Relaxed structures from a DFT study of O on N's site at the threading mixed (a+c) dislocation in AlN (P63mc)

They can include metastable forms and reference structures, such as a clean host or a free molecule. Learned potentials proposed many of the starting structures, and made any amorphous part.

The defect in the dipole's cell (Al336N335O, net moment 1 μB), relaxed in r2SCAN:
672
Lattice="18.421 -18.8895 1.8583 18.7425 18.8895 -2.6399 0 0 9.9566" pbc="T T T"
N 22.887 11.661 -1.553
N 16.703 11.741 -1.473
Al 27.485 7.251 -1.419
N 19.825 11.699 -1.431
N 15.291 14.504 -1.366
Al 25.934 9.866 -1.276
N 18.454 14.421 -1.252
N 21.544 14.38 -1.287
Al 24.437 7.214 -1.084
Al 13.5 9.935 -1.143
Al 26.078 4.586 -1.048
Al 15.115 7.199 -0.995
Al 22.872 9.877 -1.005
Al 24.454 12.528 -1.027
N 20.371 17.1 -0.98
N 17.285 17.157 -0.97
Al 18.264 7.213 -0.883
Al 21.371 7.204 -0.912
Al 16.655 9.918 -0.941
Al 19.785 9.896 -0.895
Al 15.135 12.653 -0.934
Al 27.9 2.03 -0.766
Al 16.843 4.513 -0.794
Al 19.968 4.518 -0.766
Al 23.046 4.522 -0.84
Al 18.294 12.601 -0.799
Al 21.398 12.573 -0.829
Al 24.864 1.852 -0.668
Al 34.479 0.973 -0.634
Al 31.429 1.182 -0.642
Al 18.694 1.818 -0.573
Al 21.784 1.819 -0.595
Al 16.943 15.335 -0.605
Al 20.055 15.285 -0.582
Al 29.562 -0.496 -0.5
Al 23.603 -0.879 -0.37
Al 26.665 -0.797 -0.374
N 31.829 4.649 -0.352
Al 18.886 18.01 -0.277
Al 25.465 -3.566 -0.092
Al 9.438 0.451 -0.068
Al 33.385 3.693 -0.113
N 30.379 -4.304 -0.008
N 7.09 4.41 -0.011
Al 28.655 -3.482 0.134
Al 6.542 0.777 0.055
Al 3.481 0.866 0.06
Al 27.193 -6.256 0.203
Al 13.182 -3.677 0.233
N 28.987 4.635 0.328
N 8.835 7.094 0.312
Al 5.421 3.535 0.39
N 10.374 4.264 0.486
N 27.436 7.257 0.458
N 10.409 9.909 0.471
Al 30.358 -6.141 0.561
N 8.712 -4.658 0.625
Al 8.616 3.429 0.605
N 25.895 9.888 0.607
Al 11.767 -6.363 0.703
Al 30.548 3.839 0.749
Al 7.192 6.202 0.707
N 11.968 7.109 0.662
N 7.167 -7.266 0.784
N 26.06 4.56 0.833
N 24.418 7.214 0.803
N 13.522 9.937 0.774
N 32.627 -1.586 0.916
Al 29.017 6.406 0.87
N 15.13 7.187 0.918
N 22.849 9.891 0.886
N 24.406 12.565 0.86
Al 10.255 -9.007 0.969
Al 10.268 -3.868 0.991
N 13.684 4.406 0.97
N 18.274 7.206 1.02
N 21.37 7.201 0.984
Al 27.47 9.014 1.031
N 16.664 9.921 0.966
N 19.779 9.905 1.005
N 15.153 12.667 0.975
Al 32.232 -3.41 1.117
N 27.941 1.941 1.111
N 16.864 4.492 1.114
N 19.984 4.504 1.135
N 23.054 4.508 1.053
Al 10.363 6.117 1.05
N 18.281 12.619 1.104
N 21.367 12.598 1.068
Al 8.739 -6.407 1.195
N 5.81 -4.57 1.16
N 31.402 1.382 1.239
N 24.887 1.821 1.234
Al 11.94 8.965 1.206
N 34.471 1.038 1.274
N 12.506 1.608 1.334
N 15.616 1.76 1.319
N 18.716 1.799 1.33
N 21.806 1.8 1.307
Al 25.987 6.349 1.304
N 20.006 15.319 1.319
N 16.902 15.357 1.299
N 29.56 -0.57 1.357
Al 27.622 3.733 1.388
Al 13.56 6.253 1.424
Al 24.408 8.989 1.366
Al 13.52 11.774 1.369
N 7.787 -1.965 1.497
N 20.54 -0.909 1.542
N 23.622 -0.902 1.532
N 26.678 -0.839 1.523
Al 12.166 3.435 1.547
Al 22.933 6.307 1.544
Al 15.079 9.016 1.465
Al 22.905 11.656 1.535
N 4.712 -1.833 1.601
N 11.323 -1.329 1.635
N 14.361 -0.995 1.638
N 17.452 -0.919 1.575
Al 34.25 -0.799 1.616
Al 24.624 3.632 1.645
Al 16.72 6.311 1.601
Al 19.845 6.31 1.637
Al 18.223 9.011 1.583
Al 21.332 8.991 1.552
Al 16.691 11.722 1.595
Al 19.824 11.687 1.647
N 18.843 18.049 1.621
N 22.312 -14.391 1.713
N 19.191 -14.342 1.725
Al 7.373 -3.745 1.722
N 22.357 -3.62 1.746
Al 15.33 3.58 1.722
Al 15.259 14.453 1.696
N 19.255 -3.614 1.762
N 25.488 -3.595 1.817
Al 31.32 -0.517 1.788
N 9.412 0.483 1.795
Al 18.461 3.612 1.781
Al 21.56 3.611 1.758
N 33.365 3.792 1.761
Al 18.432 14.391 1.82
Al 21.531 14.357 1.796
Al 18.823 -17.983 1.944
N 16.129 -14.278 1.873
N 20.926 -11.688 1.874
N 24.076 -11.74 1.937
N 22.55 -9.022 1.941
N 20.946 -6.317 1.883
N 24.072 -6.324 1.928
N 16.183 -3.632 1.867
N 6.551 0.817 1.944
Al 23.389 0.918 1.95
Al 26.484 0.997 1.903
Al 29.547 1.317 1.911
N 17.826 -11.647 1.965
N 19.43 -8.992 1.96
N 17.849 -6.306 1.964
Al 4.38 -3.643 1.975
N 28.665 -3.488 2.026
Al 14.135 0.833 2.014
N 3.498 0.896 1.959
Al 17.209 0.897 1.997
Al 20.297 0.906 1.983
N 16.342 -8.977 2.126
N 25.696 -9.034 2.068
N 27.221 -6.271 2.112
N 13.157 -3.755 2.1
Al 33.004 2.011 2.065
Al 17.273 17.119 2.108
Al 20.349 17.072 2.097
Al 20.717 -15.299 2.212
N 14.76 -11.609 2.233
N 14.782 -6.336 2.183
Al 19.032 -1.802 2.216
Al 22.117 -1.801 2.196
Al 25.207 -1.766 2.213
Al 28.289 -1.65 2.212
Al 11.173 0.522 2.181
Al 17.644 -15.262 2.289
Al 15.958 -1.822 2.287
Al 9.486 -1.491 2.335
Al 6.333 -1.018 2.277
Al 3.226 -0.925 2.331
N 5.443 3.571 2.297
Al 19.364 -12.583 2.448
Al 22.467 -12.62 2.427
N 13.266 -8.965 2.439
Al 20.825 -4.507 2.386
Al 23.945 -4.5 2.414
Al 12.905 -1.965 2.396
Al 20.982 -9.904 2.514
Al 19.409 -7.199 2.528
Al 22.511 -7.214 2.503
N 30.408 -6.146 2.483
Al 17.749 -4.504 2.457
N 8.629 3.433 2.495
N 30.42 3.747 2.528
Al 16.308 -12.541 2.631
N 11.719 -11.589 2.647
Al 17.898 -9.88 2.615
Al 24.104 -9.935 2.563
Al 25.65 -7.203 2.613
N 11.716 -6.335 2.581
Al 27.12 -4.425 2.566
N 7.221 6.221 2.616
Al 16.348 -7.199 2.69
Al 14.724 -4.547 2.653
Al 8.186 1.589 2.652
Al 5.099 1.741 2.656
Al 2.012 1.8 2.658
N 28.952 6.394 2.744
Al 27.247 -9.954 2.761
N 10.204 -8.987 2.849
N 10.142 -3.655 2.763
Al 31.966 4.659 2.796
N 8.853 8.926 2.819
Al 14.837 -9.853 2.868
Al 28.802 -7.13 2.876
N 27.421 8.997 2.914
Al 13.282 -12.495 3.002
Al 13.297 -7.201 3.004
N 32.163 -3.437 2.987
N 10.419 6.119 2.973
N 8.685 -6.356 3.073
Al 11.703 -4.546 3.097
Al 30.436 -4.314 3.085
Al 7.093 4.37 3.051
N 11.974 8.952 3.123
N 25.934 6.317 3.192
Al 11.788 -9.847 3.255
N 27.521 3.658 3.251
N 13.588 6.238 3.335
N 24.37 8.972 3.255
N 13.546 11.779 3.286
Al 10.261 -7.24 3.442
N 12.146 3.447 3.439
Al 29.057 4.657 3.419
N 22.893 6.282 3.439
Al 8.806 7.081 3.372
N 15.097 9.013 3.376
N 21.313 8.983 3.448
N 22.888 11.661 3.425
N 34.22 -0.762 3.506
N 24.558 3.591 3.537
N 16.716 6.297 3.507
N 19.821 6.293 3.537
N 18.222 9.008 3.486
Al 10.381 9.901 3.532
N 16.706 11.735 3.504
N 19.826 11.697 3.547
N 7.275 -3.662 3.588
N 15.308 3.559 3.629
Al 10.422 4.292 3.572
Al 27.484 7.255 3.565
N 15.297 14.488 3.609
Al 8.83 -4.62 3.742
N 31.318 -0.489 3.651
N 18.428 3.587 3.685
N 21.512 3.579 3.657
Al 11.95 7.118 3.722
Al 25.933 9.867 3.701
N 18.456 14.416 3.725
N 21.545 14.379 3.691
N 18.835 -17.948 3.846
N 26.435 0.952 3.809
N 29.461 1.216 3.769
Al 13.5 9.933 3.835
Al 7.215 -7.252 3.881
N 4.314 -3.598 3.866
N 14.108 0.8 3.91
N 17.174 0.865 3.896
N 20.255 0.872 3.884
N 23.342 0.879 3.852
N 32.994 2.07 3.948
Al 26.073 4.583 3.931
Al 24.436 7.214 3.894
Al 32.632 -1.632 4.004
Al 13.661 4.449 4.031
Al 15.115 7.198 3.983
Al 16.656 9.915 4.037
Al 22.873 9.877 3.973
Al 24.454 12.528 3.951
Al 15.138 12.644 4.043
N 17.289 17.144 4.011
N 20.373 17.097 3.999
N 20.735 -15.271 4.115
N 18.993 -1.833 4.116
N 22.084 -1.833 4.098
N 25.183 -1.803 4.118
N 28.26 -1.716 4.108
N 11.154 0.554 4.056
Al 23.044 4.522 4.14
Al 18.264 7.212 4.095
Al 21.371 7.203 4.067
Al 19.786 9.895 4.083
Al 21.399 12.572 4.15
N 17.652 -15.226 4.185
N 15.918 -1.859 4.183
N 9.429 -1.385 4.239
N 6.276 -0.965 4.18
N 3.174 -0.88 4.232
Al 27.91 2.023 4.236
Al 16.843 4.512 4.185
Al 19.967 4.518 4.213
Al 18.295 12.598 4.179
N 19.366 -12.561 4.344
N 22.481 -12.597 4.33
Al 5.825 -4.594 4.256
N 20.799 -4.527 4.286
N 23.933 -4.521 4.322
N 12.887 -2.017 4.275
Al 34.459 0.99 4.34
Al 24.859 1.853 4.32
N 20.978 -9.895 4.414
N 19.387 -7.205 4.424
N 22.505 -7.219 4.407
N 17.71 -4.528 4.351
Al 29.612 -0.545 4.409
Al 31.29 1.404 4.408
Al 12.507 1.674 4.404
Al 15.6 1.791 4.394
Al 18.694 1.818 4.406
Al 21.783 1.819 4.385
Al 16.941 15.326 4.372
Al 20.054 15.283 4.396
N 16.296 -12.508 4.517
N 17.88 -9.868 4.507
N 24.116 -9.929 4.471
N 25.66 -7.216 4.526
N 14.665 -4.578 4.537
N 27.12 -4.463 4.482
N 8.136 1.651 4.543
Al 17.348 -17.037 4.575
N 16.309 -7.205 4.579
Al 7.735 -2.041 4.596
Al 20.521 -0.89 4.619
Al 23.606 -0.879 4.609
Al 26.681 -0.805 4.597
N 1.969 1.842 4.557
N 5.059 1.786 4.555
N 31.94 4.806 4.638
Al 4.684 -1.867 4.678
Al 11.294 -1.209 4.731
Al 14.348 -0.951 4.714
Al 17.436 -0.894 4.652
Al 18.885 18.007 4.7
Al 19.231 -14.373 4.807
Al 22.334 -14.42 4.786
N 14.805 -9.841 4.752
N 28.833 -7.15 4.795
Al 19.244 -3.595 4.84
Al 22.339 -3.601 4.82
N 13.249 -12.466 4.874
N 13.242 -7.221 4.888
Al 25.468 -3.571 4.885
Al 9.438 0.45 4.91
Al 33.394 3.73 4.876
Al 16.197 -14.307 4.969
Al 24.071 -11.753 5.005
Al 20.941 -11.701 4.952
Al 19.443 -8.988 5.041
Al 22.545 -9.019 5.016
Al 17.856 -6.29 5.046
Al 20.939 -6.304 4.961
Al 24.055 -6.309 5.001
N 11.621 -4.622 4.966
N 30.387 -4.307 4.975
Al 16.183 -3.604 4.952
Al 6.543 0.776 5.033
Al 3.481 0.866 5.038
N 7.09 4.41 4.967
Al 17.865 -11.657 5.053
N 11.741 -9.857 5.135
Al 25.675 -9.035 5.135
Al 28.653 -3.488 5.108
Al 16.374 -8.967 5.213
Al 27.192 -6.26 5.18
Al 13.183 -3.677 5.211
Al 14.822 -11.61 5.32
N 10.203 -7.265 5.321
Al 14.805 -6.312 5.276
N 28.947 4.737 5.268
N 8.836 7.093 5.29
Al 5.422 3.534 5.368
N 27.427 7.287 5.444
N 10.409 9.906 5.449
Al 13.314 -8.97 5.533
Al 30.359 -6.146 5.539
Al 30.551 3.92 5.484
N 10.375 4.264 5.465
N 8.712 -4.659 5.603
Al 8.616 3.428 5.584
N 11.968 7.108 5.64
N 25.888 9.899 5.586
Al 11.786 -11.606 5.748
Al 11.767 -6.362 5.68
Al 7.192 6.202 5.685
N 7.167 -7.266 5.761
N 26.056 4.57 5.81
N 24.413 7.219 5.78
N 13.523 9.934 5.753
N 24.403 12.57 5.838
Al 10.254 -9.007 5.944
N 32.623 -1.62 5.9
N 13.685 4.406 5.948
Al 29.015 6.454 5.853
N 15.131 7.186 5.896
N 16.665 9.918 5.945
N 22.847 9.893 5.865
Al 10.267 -3.869 5.966
N 23.057 4.507 6.033
Al 10.363 6.117 6.029
N 18.274 7.205 5.999
N 21.369 7.201 5.963
Al 27.465 9.036 6.013
N 19.778 9.904 5.983
N 21.366 12.599 6.046
N 15.155 12.659 5.954
N 5.811 -4.57 6.137
Al 32.226 -3.436 6.074
N 28.038 1.976 6.127
N 16.865 4.491 6.093
N 19.986 4.504 6.113
N 18.281 12.618 6.082
Al 8.739 -6.407 6.173
O 29.652 -0.903 6.224
N 34.501 1.012 6.241
N 24.914 1.824 6.218
Al 11.94 8.963 6.184
N 31.43 1.207 6.327
N 12.507 1.608 6.312
N 15.618 1.76 6.298
N 18.719 1.799 6.309
N 21.816 1.8 6.286
Al 27.643 3.783 6.344
Al 25.985 6.36 6.279
Al 24.406 8.993 6.344
Al 13.52 11.77 6.348
N 20.004 15.318 6.297
N 16.898 15.35 6.277
Al 13.56 6.252 6.403
Al 15.079 9.015 6.443
N 17.307 -16.996 6.471
N 7.788 -1.965 6.475
N 20.547 -0.908 6.52
N 23.64 -0.899 6.509
N 26.738 -0.832 6.496
Al 12.167 3.435 6.526
Al 22.934 6.308 6.523
Al 21.332 8.991 6.53
Al 22.904 11.657 6.514
N 4.713 -1.834 6.579
N 11.325 -1.327 6.613
N 14.363 -0.994 6.616
N 17.455 -0.918 6.553
Al 34.243 -0.815 6.583
Al 24.631 3.635 6.624
Al 16.72 6.311 6.58
Al 19.845 6.31 6.615
Al 18.223 9.01 6.562
Al 16.692 11.719 6.575
Al 19.824 11.687 6.626
N 18.835 18.047 6.598
N 22.314 -14.391 6.691
N 19.197 -14.34 6.703
Al 7.373 -3.746 6.7
N 19.258 -3.611 6.74
N 22.361 -3.617 6.724
Al 15.331 3.58 6.701
Al 21.563 3.611 6.736
N 33.36 3.746 6.747
Al 15.258 14.443 6.672
N 16.185 -3.629 6.845
N 25.497 -3.589 6.794
Al 31.293 -0.571 6.768
N 9.412 0.483 6.773
Al 18.463 3.612 6.759
Al 18.432 14.39 6.799
Al 21.53 14.358 6.774
Al 18.82 -17.98 6.921
N 16.15 -14.263 6.855
N 20.928 -11.687 6.852
N 24.077 -11.741 6.915
N 17.834 -11.639 6.945
N 19.434 -8.988 6.938
N 22.552 -9.02 6.92
N 17.853 -6.3 6.941
N 20.948 -6.315 6.862
N 24.074 -6.32 6.907
N 6.552 0.817 6.923
N 3.501 0.895 6.937
Al 23.408 0.921 6.927
Al 26.551 1.015 6.863
N 25.695 -9.035 7.046
Al 4.38 -3.643 6.953
N 28.668 -3.516 7.012
Al 14.136 0.834 6.992
Al 17.212 0.898 6.975
Al 20.304 0.907 6.961
Al 29.793 1.932 7.03
Al 33.036 1.949 7.006
N 16.352 -8.961 7.103
N 27.219 -6.278 7.09
N 13.158 -3.752 7.078
Al 17.263 17.114 7.081
Al 20.345 17.071 7.074
Al 20.72 -15.299 7.191
N 14.783 -11.564 7.205
N 14.785 -6.329 7.16
Al 19.036 -1.8 7.194
Al 22.128 -1.797 7.172
Al 25.232 -1.754 7.184
Al 28.297 -1.696 7.193
Al 11.173 0.523 7.159
Al 17.65 -15.259 7.269
Al 15.96 -1.82 7.265
Al 9.488 -1.494 7.314
Al 6.333 -1.019 7.255
Al 3.226 -0.926 7.309
N 5.444 3.571 7.276
N 30.373 3.718 7.348
Al 19.367 -12.582 7.426
Al 22.468 -12.621 7.405
N 13.272 -8.949 7.417
Al 17.752 -4.5 7.435
Al 20.828 -4.504 7.364
Al 23.949 -4.494 7.391
Al 12.907 -1.962 7.374
Al 20.983 -9.903 7.493
Al 24.104 -9.936 7.542
Al 19.411 -7.196 7.506
Al 22.513 -7.211 7.481
N 30.408 -6.155 7.46
Al 27.116 -4.437 7.548
N 8.629 3.433 7.474
Al 16.31 -12.527 7.604
N 11.724 -11.553 7.629
Al 17.901 -9.874 7.592
Al 25.649 -7.206 7.592
N 11.715 -6.327 7.559
Al 14.725 -4.542 7.631
Al 8.186 1.589 7.63
Al 5.1 1.74 7.634
Al 2.015 1.798 7.635
N 7.221 6.221 7.595
Al 27.247 -9.955 7.739
Al 16.352 -7.19 7.669
N 10.141 -3.649 7.738
Al 31.935 4.592 7.725
N 28.96 6.377 7.737
Al 14.848 -9.826 7.848
N 10.2 -8.972 7.825
Al 28.801 -7.134 7.855
N 27.423 8.997 7.896
Al 13.307 -12.413 8.002
Al 13.299 -7.189 7.982
N 32.162 -3.462 7.955
Al 7.093 4.371 8.03
N 10.419 6.12 7.951
N 8.683 -6.349 8.052
Al 11.703 -4.54 8.075
Al 30.432 -4.326 8.062
N 11.974 8.953 8.101
Al 11.787 -9.819 8.231
N 27.538 3.678 8.224
N 25.933 6.318 8.166
N 24.37 8.973 8.233
N 13.588 6.238 8.313
N 13.545 11.783 8.265
Al 10.26 -7.229 8.421
N 12.146 3.447 8.417
Al 29.092 4.644 8.421
N 22.894 6.283 8.417
Al 8.806 7.081 8.35
N 15.096 9.014 8.354
N 21.313 8.984 8.426
N 34.196 -0.777 8.478
N 24.564 3.593 8.515
N 16.716 6.297 8.485
N 19.821 6.293 8.515
N 18.221 9.01 8.465
Al 10.381 9.902 8.511
N 7.274 -3.659 8.567
N 31.238 -0.603 8.622
N 15.308 3.56 8.608
N 21.514 3.579 8.635
Al 10.422 4.292 8.551
Al 8.829 -4.614 8.721
N 18.428 3.587 8.663
Al 11.95 7.119 8.7
N 18.843 -17.952 8.823
N 4.312 -3.597 8.845
N 23.345 0.879 8.828
N 26.448 0.951 8.763
N 29.572 1.35 8.799
Al 7.212 -7.244 8.86
N 14.108 0.8 8.888
N 17.174 0.865 8.874
N 20.256 0.872 8.862
N 33.014 2.024 8.891
Al 32.616 -1.686 8.964
N 11.154 0.554 9.035
Al 13.661 4.449 9.009
N 20.735 -15.272 9.094
N 18.992 -1.834 9.093
N 22.083 -1.833 9.074
N 25.18 -1.8 9.087
N 28.253 -1.684 9.067
N 17.651 -15.233 9.166
Al 5.823 -4.591 9.235
N 15.917 -1.86 9.161
N 9.428 -1.384 9.218
N 6.274 -0.964 9.158
N 3.171 -0.88 9.21
N 19.364 -12.563 9.324
N 22.48 -12.597 9.308
N 17.708 -4.53 9.33
N 20.798 -4.528 9.264
N 23.932 -4.519 9.299
N 12.886 -2.018 9.253
N 20.977 -9.895 9.393
N 24.115 -9.929 9.45
N 19.386 -7.207 9.403
N 22.504 -7.219 9.385
Al 12.507 1.674 9.382
Al 15.6 1.791 9.372
Al 17.357 -17.047 9.548
N 16.287 -12.52 9.494
N 17.877 -9.872 9.486
N 25.661 -7.214 9.505
N 14.663 -4.579 9.516
N 27.119 -4.454 9.463
N 8.135 1.652 9.521
N 1.969 1.841 9.535
N 5.058 1.787 9.534
N 16.306 -7.21 9.559
Al 7.734 -2.039 9.574
Al 17.436 -0.894 9.63
Al 20.52 -0.89 9.597
N 27.274 -9.963 9.656
N 14.799 -9.856 9.736
Al 4.681 -1.866 9.656
Al 11.294 -1.21 9.709
Al 14.348 -0.952 9.692
Al 19.229 -14.375 9.785
Al 22.334 -14.42 9.765
N 28.832 -7.148 9.773
Al 19.243 -3.596 9.818
Al 22.337 -3.6 9.798
Al 16.187 -14.322 9.943
N 13.239 -12.499 9.881
Al 20.939 -11.701 9.93
N 13.241 -7.223 9.867
Al 20.938 -6.305 9.939
N 11.619 -4.622 9.944
Al 16.182 -3.605 9.931
Al 24.071 -11.753 9.983
Al 17.859 -11.663 10.029
Al 19.44 -8.991 10.019
Al 22.544 -9.019 9.994
Al 17.854 -6.293 10.026
Al 24.054 -6.308 9.979
N 11.74 -9.86 10.113
Al 25.676 -9.033 10.113
Al 16.37 -8.975 10.194
Al 14.817 -11.629 10.308
N 10.203 -7.265 10.301
Al 14.804 -6.314 10.256
Al 13.312 -8.973 10.513
Al 11.786 -11.607 10.73
N 17.31 -17.003 11.448
